Relaxed point defects in BeGaBr3 (P21/c)

Each is one defect in a periodic cell, named by the atoms that it adds and removes. Nearby atoms may have rearranged, and its site needn't be the most stable one. Unless it was free, the lattice is the bulk crystal's, which may come from another functional.

One Ga vacancy (Be12Br36Ga11, net moment 1 μB), relaxed in r2SCAN:
59
Lattice="0 11.4433 0 -9.6435 0 6.8531 3.6823 0 13.409" pbc="T T T"
Br -0.354 2.987 1.359
Br -0.657 8.744 1.934
Br -2.904 6.111 2.838
Be -2.415 8.209 3.194
Be 0.46 3.196 3.423
Br -5.504 2.034 4.118
Br -1.273 2.892 4.759
Ga -6.272 10.642 4.76
Ga -4.208 5.072 5.273
Br -1.698 8.408 5.302
Br -5.152 7.694 6.155
Br -3.929 11.034 6.322
Be -3.447 8.933 6.6
Be -8.282 2.493 6.933
Be -0.506 2.55 6.857
Br -0.079 0.432 7.139
Br -7.636 0.46 7.237
Br 1.227 3.731 7.275
Br -6.542 3.829 7.459
Ga 0.582 6.632 7.959
Br -2.264 3.065 8.142
Ga 2.277 1.094 8.571
Ga -7.004 5.977 8.735
Br -2.668 8.649 8.677
Ga -5.305 0.644 8.897
Br -6.145 9.322 9.442
Br 1.609 9.495 9.381
Br -4.831 6.013 9.877
Be -4.387 8.22 10.006
Be -1.512 3.31 10.238
Br -8.641 5.381 10.493
Br -1.033 5.408 10.547
Br 0.2 2.078 10.709
Br -7.534 1.965 10.755
Ga -0.506 10.621 11.392
Br -3.252 2.748 11.519
Ga -8.242 10.509 11.658
Ga 1.332 5.002 11.989
Br -3.625 8.554 12.041
Br 0.584 7.813 12.742
Br -7.047 7.787 12.862
Br 1.808 11.127 12.947
Br -5.865 11.147 13.011
Be 2.297 9.027 13.249
Be -5.399 9.052 13.366
Be -2.512 2.464 13.595
Br -2.012 0.371 13.912
Br -0.811 3.697 14.106
Ga -1.659 6.468 14.733
Br -4.252 2.999 14.899
Ga 0.324 0.799 15.408
Br -4.605 8.781 15.434
Br -0.442 9.431 16.136
Br -6.826 6.145 16.425
Be -6.349 8.253 16.737
Be -3.481 3.28 16.954
Br -2.971 5.379 17.241
Br -5.262 2.82 18.27
Br -5.595 8.494 18.827
